Relaxed structures: I41/amd Sn(101) on Pm-3n Nb3Pt(110)

4 cells of Sn(101) on 2 of Nb3Pt(110), with [13-1] along [1-11]; the film is strained by +1.7% and −4.6% in the plane and +2.1% along its normal. The learned potential PET-MAD placed the film on the substrate, for up to three pairs of terminations. DFT then relaxed up to 6 Å on each side of the interface, with the rest of the substrate held and the rest of the film rigid, and the same atoms of each slab alone.

The interface (Nb48Pt16Sn40), relaxed in r2SCAN+rVV10:
104
Lattice="5.1591 7.2961 0 -5.1591 7.2961 0 0 0 40.32" pbc="T T F"
Nb 0.029 2.618 6.661
Nb -2.552 8.31 6.654
Nb 2.607 8.31 6.654
Nb 0.029 9.914 6.661
Pt 0.007 0.015 7.513
Pt 0.007 7.311 7.513
Pt -2.571 10.919 7.507
Pt 2.588 10.919 7.507
Nb -0.001 4.519 8.257
Nb -2.584 6.427 8.254
Nb 2.575 6.427 8.254
Nb -0.002 11.815 8.257
Nb -1.284 1.83 9.28
Nb -3.864 9.117 9.28
Nb -1.284 9.126 9.28
Nb 1.295 9.117 9.28
Nb -2.584 4.619 10.089
Nb 2.575 4.619 10.089
Nb -0.004 6.319 10.101
Nb -0.004 13.615 10.101
Pt 0.002 3.664 11.046
Pt -2.579 7.28 11.042
Pt 2.58 7.28 11.042
Pt 0.003 10.96 11.046
Nb 0 0.912 11.938
Nb 0 8.208 11.938
Nb -2.579 10.032 11.938
Nb 2.579 10.032 11.938
Nb -3.869 5.472 12.85
Nb -1.29 5.472 12.85
Nb 1.29 5.472 12.85
Nb 3.869 5.472 12.85
Nb 0 2.736 13.762
Nb -2.579 8.208 13.762
Nb 2.579 8.208 13.762
Nb 0 10.032 13.762
Pt 0 0 14.674
Pt -2.579 3.648 14.674
Pt 2.58 3.648 14.674
Pt 0 7.296 14.674
Nb -0.001 4.59 15.561
Nb -2.578 6.358 15.566
Nb 2.583 6.359 15.564
Nb -0.004 11.884 15.554
Nb -1.29 1.824 16.525
Nb 1.287 1.821 16.526
Nb -1.289 9.12 16.515
Nb 1.292 9.124 16.506
Nb -2.583 4.534 17.413
Nb 2.565 4.509 17.408
Nb 0.007 6.42 17.411
Nb 0.008 13.725 17.41
Pt -0.008 3.679 18.193
Pt -2.573 7.276 18.213
Pt 2.576 7.272 18.205
Pt 0.004 10.961 18.176
Nb 0.014 0.89 19.317
Nb 0 8.168 19.277
Nb -2.59 10.056 19.342
Nb 2.575 10.083 19.29
Nb -1.297 12.754 19.915
Nb -1.295 5.47 20.022
Nb 1.29 5.458 20.03
Nb 1.275 12.783 20.015
Sn -0.001 10.333 21.038
Sn -0.062 3.029 21.095
Sn -2.525 7.896 21.115
Sn 2.553 7.926 21.054
Sn 2.581 4.086 22.253
Sn -0.083 14.125 22.261
Sn -2.679 4.278 22.381
Sn 0.118 6.725 22.37
Sn 0.797 9.372 23.9
Sn -0.409 3.301 24.153
Sn -3.049 7.321 24.315
Sn 3.408 5.666 24.593
Sn -0.493 6.07 25.286
Sn -2.951 10.075 25.311
Sn 3.258 8.476 25.418
Sn 0.861 11.994 25.401
Sn -2.016 3.949 27.198
Sn 1.853 5.774 27.198
Sn -4.596 7.598 27.198
Sn -0.726 9.422 27.198
Sn 0.715 3.156 28.141
Sn -1.864 6.804 28.141
Sn 2.005 8.628 28.141
Sn -0.574 12.276 28.141
Sn 0.4 6.249 30.006
Sn 4.269 8.073 30.006
Sn -2.18 9.897 30.006
Sn 1.69 11.721 30.006
Sn -0.741 3.64 31.057
Sn 3.128 5.464 31.057
Sn -3.321 7.288 31.057
Sn 0.549 9.112 31.057
Sn 1.689 2.996 32.824
Sn -0.89 6.644 32.824
Sn 2.979 8.469 32.824
Sn 0.4 12.117 32.824
Sn -2.065 4.034 33.811
Sn 1.804 5.858 33.811
Sn -4.645 7.682 33.811
Sn -0.775 9.506 33.811

The strained slab of I41/amd Sn(101) alone (Sn40), relaxed in r2SCAN+rVV10:
40
Lattice="5.1591 7.2961 0 -5.1591 7.2961 0 0 0 25.6" pbc="T T F"
Sn 0.851 3.264 6.666
Sn -1.727 6.912 6.668
Sn 2.138 8.736 6.674
Sn -0.443 12.386 6.678
Sn -0.352 0.651 7.606
Sn -2.931 4.297 7.603
Sn 0.939 6.117 7.605
Sn -1.642 9.765 7.606
Sn -0.532 3.653 9.442
Sn -3.113 7.3 9.443
Sn 0.755 9.125 9.448
Sn 3.334 5.478 9.451
Sn -0.376 6.525 10.458
Sn 3.494 8.352 10.457
Sn -2.956 10.172 10.459
Sn 0.914 11.998 10.456
Sn -1.954 4.116 12.334
Sn 1.915 5.94 12.334
Sn -4.534 7.764 12.334
Sn -0.665 9.588 12.334
Sn 0.777 3.322 13.277
Sn -1.803 6.97 13.277
Sn 2.067 8.794 13.277
Sn -0.513 12.442 13.277
Sn 0.461 6.416 15.142
Sn 4.331 8.24 15.142
Sn -2.118 10.064 15.142
Sn 1.751 11.888 15.142
Sn -0.679 3.807 16.193
Sn 3.19 5.631 16.193
Sn -3.259 7.455 16.193
Sn 0.61 9.279 16.193
Sn 1.751 3.163 17.959
Sn -0.829 6.811 17.959
Sn 3.041 8.635 17.959
Sn 0.461 12.283 17.959
Sn -2.003 4.201 18.947
Sn 1.866 6.025 18.947
Sn -4.583 7.849 18.947
Sn -0.714 9.673 18.947

The interface (Nb48Pt16Sn40), relaxed in r2SCAN+rVV10:
104
Lattice="5.1591 7.2961 0 -5.1591 7.2961 0 0 0 40.32" pbc="T T F"
Nb 1.291 1.826 6.587
Nb -1.29 9.11 6.586
Nb 1.291 9.122 6.587
Nb 3.869 9.11 6.586
Nb -2.574 4.58 7.294
Nb 2.585 4.58 7.294
Nb 0.003 6.351 7.299
Nb 0.003 13.647 7.299
Pt -0.004 3.736 8.089
Pt -2.586 7.199 8.087
Pt 2.574 7.199 8.087
Pt -0.004 11.032 8.089
Nb -0.005 0.879 9.062
Nb -0.005 8.175 9.062
Nb -2.584 10.058 9.062
Nb 2.575 10.058 9.062
Nb -3.864 5.465 9.988
Nb -1.284 5.473 9.99
Nb 1.295 5.465 9.988
Nb -1.284 12.769 9.99
Nb -0.004 2.745 10.847
Nb -2.586 8.198 10.845
Nb 2.573 8.198 10.845
Nb -0.004 10.041 10.847
Pt 0 0 11.781
Pt -2.579 3.648 11.781
Pt 2.58 3.648 11.781
Pt 0 7.296 11.781
Nb 0 4.56 12.693
Nb -2.579 6.384 12.693
Nb 2.579 6.384 12.693
Nb 0 11.856 12.693
Nb -1.29 1.824 13.605
Nb 1.29 1.824 13.605
Nb -1.29 9.12 13.605
Nb 1.29 9.12 13.605
Nb -2.579 4.56 14.517
Nb 2.58 4.56 14.517
Nb 0 6.384 14.517
Nb 0 13.68 14.517
Pt 0.01 3.682 15.412
Pt -2.562 7.286 15.432
Pt 2.568 7.258 15.411
Pt -0.018 10.949 15.418
Nb -0.02 0.966 16.314
Nb 0.02 8.215 16.317
Nb -2.609 10.015 16.317
Nb 2.593 9.973 16.3
Nb -1.291 5.419 17.291
Nb 1.282 5.474 17.332
Nb 3.854 5.511 17.276
Nb 1.284 12.767 17.265
Nb -2.575 8.188 18.097
Nb -0.04 10.074 18.071
Nb 0.039 2.779 18.184
Nb 2.546 8.18 18.166
Pt 2.623 3.725 18.945
Pt -0.069 7.232 18.947
Pt 5.137 7.272 18.912
Pt 2.576 10.931 18.904
Nb -2.601 6.301 19.942
Nb 0.011 11.88 20.002
Nb 2.48 6.445 20.229
Nb 0.063 4.473 20.3
Sn -1.247 1.813 20.695
Sn 0.84 9.229 20.654
Sn -3.338 9.042 20.75
Sn -0.42 6.845 21.76
Sn -2.614 4.234 21.922
Sn -2.179 11.439 21.854
Sn 0.257 13.988 21.867
Sn 2.37 7.402 23.051
Sn 0.536 4.045 23.661
Sn -1.461 8.056 24.27
Sn 1.866 10.037 24.473
Sn -0.498 13.523 24.675
Sn -1.911 10.865 25.138
Sn -0.561 1.859 25.391
Sn -2.923 5.716 25.371
Sn 0.724 6.519 25.415
Sn -0.807 4.674 27.27
Sn 3.062 6.498 27.27
Sn -3.387 8.323 27.27
Sn 0.482 10.147 27.27
Sn 1.924 3.881 28.214
Sn -0.655 7.529 28.214
Sn 3.214 9.353 28.214
Sn 0.634 13.001 28.214
Sn 0.319 1.502 30.078
Sn -2.261 5.15 30.078
Sn 1.609 6.974 30.078
Sn -0.971 10.622 30.078
Sn 0.468 4.365 31.13
Sn 4.337 6.189 31.13
Sn -2.112 8.013 31.13
Sn 1.758 9.837 31.13
Sn -0.971 1.897 32.896
Sn -3.551 5.545 32.896
Sn 0.319 7.369 32.896
Sn -2.261 11.017 32.896
Sn -0.856 4.759 33.883
Sn 3.013 6.583 33.883
Sn -3.436 8.407 33.883
Sn 0.434 10.231 33.883

The interface (Nb48Pt16Sn40), relaxed in r2SCAN+rVV10:
104
Lattice="5.1591 7.2961 0 -5.1591 7.2961 0 0 0 40.32" pbc="T T F"
Nb -0.002 4.402 6.574
Nb -2.581 6.551 6.57
Nb 2.578 6.551 6.57
Nb -0.002 11.698 6.574
Nb -1.29 1.823 7.433
Nb -3.868 9.116 7.438
Nb -1.29 9.119 7.433
Nb 1.291 9.116 7.438
Nb -2.579 4.573 8.082
Nb 2.58 4.573 8.082
Nb 0 6.372 8.083
Nb 0 13.668 8.083
Pt 0 3.697 9.238
Pt -2.579 7.244 9.243
Pt 2.581 7.244 9.243
Pt 0 10.993 9.238
Nb -0.002 0.901 10.006
Nb -0.002 8.197 10.006
Nb -2.584 10.043 10.006
Nb 2.575 10.043 10.006
Nb -3.866 5.467 10.959
Nb -1.286 5.47 10.96
Nb 1.293 5.467 10.959
Nb -1.286 12.766 10.96
Nb 0 2.736 11.866
Nb -2.579 8.208 11.866
Nb 2.579 8.208 11.866
Nb 0 10.032 11.866
Pt 0 0 12.778
Pt -2.579 3.648 12.778
Pt 2.58 3.648 12.778
Pt 0 7.296 12.778
Nb 0 4.56 13.69
Nb -2.579 6.384 13.69
Nb 2.579 6.384 13.69
Nb 0 11.856 13.69
Nb -1.29 1.824 14.602
Nb 1.29 1.824 14.602
Nb -1.29 9.12 14.602
Nb 1.29 9.12 14.602
Nb -2.587 4.584 15.539
Nb 0.02 6.358 15.537
Nb 2.578 4.559 15.555
Nb -0.014 13.684 15.562
Pt -0.01 3.624 16.441
Pt -2.586 7.292 16.397
Pt 2.596 7.311 16.431
Pt 0.001 10.954 16.429
Nb -0.03 8.228 17.251
Nb 2.581 10.027 17.265
Nb 0.025 0.964 17.389
Nb -2.6 9.967 17.353
Nb 1.272 5.45 18.231
Nb -1.295 5.454 18.224
Nb -3.878 5.532 18.3
Nb 3.86 5.478 18.317
Nb 2.548 8.19 19.031
Nb -0.023 10.036 19.043
Nb -2.569 8.044 19.148
Nb -0.021 2.874 19.228
Pt 0.015 7.378 19.851
Pt 2.53 10.865 19.885
Pt 5.053 7.385 20.039
Pt -2.585 10.888 19.956
Sn 2.327 6.212 20.998
Sn 0.195 11.975 21
Sn -1.402 5.526 21.278
Sn -3.727 8.901 21.715
Sn -0.802 9.047 21.844
Sn 3.176 9.125 21.858
Sn 0.976 4.337 22.663
Sn -0.229 13.874 23.052
Sn -2.753 5.795 24.024
Sn 0.938 8.072 24.263
Sn -1.813 11.183 24.534
Sn -0.544 2.354 24.578
Sn -3.007 8.528 25.434
Sn 1.006 10.819 25.445
Sn -0.254 5.457 25.484
Sn 3.379 6.876 25.549
Sn -1.886 2.725 27.281
Sn 1.983 4.549 27.281
Sn -4.466 6.373 27.281
Sn -0.596 8.197 27.281
Sn 0.845 1.931 28.225
Sn -1.734 5.579 28.225
Sn 2.135 7.403 28.225
Sn -0.444 11.051 28.225
Sn 0.53 5.024 30.09
Sn 4.399 6.848 30.09
Sn -2.05 8.672 30.09
Sn 1.82 10.496 30.09
Sn -0.611 2.415 31.141
Sn -3.191 6.064 31.141
Sn 0.679 7.888 31.141
Sn -1.901 11.536 31.141
Sn -0.76 5.42 32.907
Sn 3.109 7.244 32.907
Sn -3.34 9.068 32.907
Sn 0.53 10.892 32.907
Sn -1.935 2.81 33.894
Sn 1.934 4.634 33.894
Sn -4.514 6.458 33.894
Sn -0.645 8.282 33.894
